Relaxed structures: WSi2N4 on MoSeTe

In the stack, the two sheets are strained by up to about 3% to share a cell.

The stack (Mo3N16Se3Si8Te3W4), relaxed in r2SCAN+rVV10:
37
Lattice="5.8605 0 0 -2.9303 5.0754 0 0 0 27.9923" pbc="T T F"
Se 1.953 0.001 6.985
Se 4.883 1.691 6.985
Se 1.954 3.384 6.985
Mo 5.86 0 8.605
Mo 2.929 1.692 8.606
Mo 0 3.384 8.602
Te -0.975 1.697 10.472
Te 1.95 3.384 10.475
Te -0.976 5.071 10.474
N 1.774 1.019 14.044
N 4.704 1.013 14.048
N 0.308 3.553 14.039
N 3.241 3.554 14.042
Si 0.308 1.862 14.523
Si 3.24 1.862 14.524
Si -1.156 4.4 14.521
Si 1.774 4.398 14.522
N 0.31 1.862 16.259
N 3.24 1.862 16.26
N -1.155 4.4 16.258
N 1.775 4.398 16.259
W 0.311 0.17 17.507
W 3.241 0.17 17.507
W -1.155 2.708 17.507
W 1.776 2.707 17.508
N 0.311 1.862 18.755
N 3.241 1.862 18.755
N -1.154 4.4 18.755
N 1.776 4.399 18.755
Si 0.311 1.862 20.495
Si 3.241 1.862 20.495
Si -1.154 4.399 20.495
Si 1.776 4.399 20.495
N 1.776 1.016 20.974
N 4.706 1.016 20.974
N 0.311 3.554 20.974
N 3.241 3.554 20.974
